Relaxed structures from a DFT study of NH3 adsorbed on a free monolayer of WSe2

They can include metastable forms and reference structures, such as a clean host or a free molecule. Learned potentials proposed many of the starting structures, and made any amorphous part.

A slab (H3NSe32W16), relaxed in r2SCAN+rVV10 with the first atom held:
52
Lattice="13.1999 0 0 -6.5999 11.4314 0 0 0 20" pbc="T T F"
Se 1.65 0.953 5
Se 4.949 0.953 5
Se 8.252 0.954 5.003
Se 11.547 0.954 5.004
Se -0.002 3.814 5
Se 3.299 3.813 5
Se 6.601 3.814 5
Se 9.899 3.811 5.006
Se -1.651 6.671 5.004
Se 1.647 6.672 5
Se 4.951 6.672 5
Se 8.25 6.671 5.004
Se -3.301 9.528 5.004
Se 0.001 9.53 5.006
Se 3.299 9.531 5.003
Se 6.597 9.53 5.006
W 0 1.908 6.662
W 3.3 1.907 6.664
W 6.6 1.908 6.662
W 9.898 1.905 6.672
W -1.65 4.766 6.668
W 1.649 4.766 6.664
W 4.95 4.766 6.664
W 8.249 4.766 6.668
W -3.301 7.623 6.669
W -0.001 7.623 6.668
W 3.299 7.624 6.662
W 6.599 7.623 6.668
W -4.95 10.482 6.668
W -1.651 10.481 6.668
W 1.651 10.483 6.672
W 4.947 10.482 6.672
Se 1.649 0.957 8.329
Se 4.95 0.957 8.329
Se 8.244 0.958 8.333
Se 11.554 0.958 8.332
Se 0.001 3.812 8.329
Se 3.299 3.813 8.328
Se 6.598 3.811 8.329
Se 9.899 3.812 8.334
Se -1.65 6.671 8.333
Se 1.651 6.671 8.329
Se 4.947 6.671 8.329
Se 8.249 6.67 8.333
Se -3.301 9.53 8.333
Se 0 9.529 8.334
Se 3.299 9.523 8.334
Se 6.599 9.529 8.334
N 9.931 0.029 11.195
H 9.957 0.994 11.502
H 4.199 11.033 11.5
H 2.585 11.007 11.71

A slab (H3NSe32W16), relaxed in r2SCAN+rVV10 with the first atom held:
52
Lattice="13.1999 0 0 -6.5999 11.4314 0 0 0 20" pbc="T T F"
Se 1.65 0.953 5
Se 4.946 0.953 4.998
Se 8.248 0.952 4.998
Se 11.548 0.952 4.998
Se -0.002 3.809 4.999
Se 3.299 3.807 4.998
Se 6.598 3.81 4.999
Se 9.898 3.81 4.999
Se -1.652 6.667 4.999
Se 1.648 6.668 4.998
Se 4.948 6.667 4.998
Se 8.248 6.668 4.999
Se -3.302 9.526 4.999
Se -0.002 9.526 4.998
Se 3.298 9.525 4.998
Se 6.598 9.525 4.998
W -0.001 1.903 6.662
W 3.299 1.905 6.669
W 6.597 1.903 6.662
W 9.898 1.904 6.663
W -1.652 4.762 6.663
W 1.65 4.762 6.661
W 4.946 4.762 6.662
W 8.248 4.762 6.663
W -3.302 7.62 6.663
W -0.002 7.62 6.662
W 3.298 7.621 6.662
W 6.598 7.62 6.663
W -4.953 10.479 6.662
W -1.651 10.48 6.661
W 1.649 10.478 6.662
W 4.948 10.478 6.662
Se 1.648 0.952 8.329
Se 4.949 0.952 8.33
Se 8.247 0.952 8.327
Se 11.548 0.952 8.327
Se 0 3.809 8.326
Se 3.298 3.81 8.33
Se 6.596 3.809 8.327
Se 9.898 3.81 8.327
Se -1.652 6.668 8.327
Se 1.649 6.667 8.326
Se 4.947 6.667 8.327
Se 8.248 6.667 8.327
Se -3.301 9.527 8.326
Se -0.002 9.526 8.326
Se 3.298 9.525 8.327
Se 6.598 9.526 8.327
N 3.282 1.907 11.235
H 2.394 2.297 11.529
H 3.299 0.946 11.557
H 4.003 2.401 11.748

A slab (H3NSe32W16), relaxed in r2SCAN+rVV10 with the first atom held:
52
Lattice="13.1999 0 0 -6.5999 11.4314 0 0 0 20" pbc="T T F"
Se 1.65 0.953 5
Se 4.948 0.957 4.995
Se 8.25 0.956 4.994
Se 11.551 0.957 4.994
Se 0.001 3.814 4.998
Se 3.299 3.814 4.998
Se 6.598 3.814 4.995
Se 9.902 3.814 4.995
Se -1.652 6.672 5
Se 1.65 6.67 4.998
Se 4.952 6.672 5
Se 8.25 6.674 4.997
Se -3.303 9.527 4.997
Se 0 9.527 4.994
Se 3.299 9.527 4.994
Se 6.602 9.527 4.997
W 0 1.908 6.662
W 3.3 1.908 6.662
W 6.6 1.908 6.659
W 9.9 1.908 6.659
W -1.65 4.766 6.662
W 1.65 4.766 6.663
W 4.95 4.766 6.662
W 8.25 4.766 6.657
W -3.302 7.625 6.666
W 0 7.624 6.662
W 3.3 7.624 6.662
W 6.602 7.625 6.666
W -4.95 10.479 6.666
W -1.65 10.482 6.656
W 1.65 10.481 6.658
W 4.95 10.482 6.656
Se 1.65 0.955 8.328
Se 4.951 0.954 8.323
Se 8.25 0.956 8.322
Se 11.549 0.954 8.323
Se -0.001 3.813 8.327
Se 3.3 3.813 8.327
Se 6.602 3.813 8.324
Se 9.898 3.813 8.324
Se -1.651 6.671 8.328
Se 1.65 6.672 8.327
Se 4.95 6.671 8.328
Se 8.25 6.666 8.328
Se -3.295 9.532 8.327
Se -0.001 9.531 8.323
Se 3.301 9.531 8.323
Se 6.594 9.532 8.327
N -4.963 8.609 11.184
H -4.998 9.576 11.488
H -4.154 8.191 11.63
H 7.419 8.151 11.568

A slab (H3NSe32W16), relaxed in r2SCAN+rVV10 with the first atom held:
52
Lattice="13.1999 0 0 -6.5999 11.4314 0 0 0 20" pbc="T T F"
Se 1.65 0.953 5
Se 4.945 0.953 5
Se 8.248 0.952 4.997
Se 11.547 0.952 4.997
Se -0.001 3.814 4.997
Se 3.297 3.81 5.003
Se 6.596 3.814 4.997
Se 9.897 3.812 4.997
Se -1.651 6.671 4.997
Se 1.648 6.671 5.001
Se 4.947 6.671 5.001
Se 8.245 6.671 4.997
Se -3.303 9.531 5
Se -0.005 9.529 5.003
Se 3.297 9.527 5.001
Se 6.599 9.529 5.003
W -0.003 1.907 6.659
W 3.297 1.905 6.669
W 6.597 1.907 6.66
W 9.897 1.907 6.661
W -1.652 4.765 6.661
W 1.647 4.765 6.665
W 4.947 4.765 6.665
W 8.247 4.765 6.661
W -3.303 7.623 6.659
W -0.003 7.623 6.665
W 3.297 7.623 6.666
W 6.597 7.623 6.665
W -4.951 10.482 6.669
W -1.655 10.482 6.669
W 1.647 10.481 6.665
W 4.947 10.481 6.665
Se 1.642 0.958 8.33
Se 4.952 0.957 8.33
Se 8.247 0.956 8.326
Se 11.548 0.957 8.326
Se -0.004 3.811 8.326
Se 3.297 3.812 8.331
Se 6.598 3.811 8.326
Se 9.897 3.812 8.325
Se -1.655 6.67 8.326
Se 1.647 6.67 8.33
Se 4.948 6.67 8.33
Se 8.249 6.67 8.326
Se -3.303 9.522 8.33
Se -0.003 9.528 8.331
Se 3.297 9.529 8.33
Se 6.598 9.528 8.331
N 3.29 0.004 11.185
H 3.272 0.947 11.557
H -4.124 10.958 11.554
H -2.497 10.979 11.58
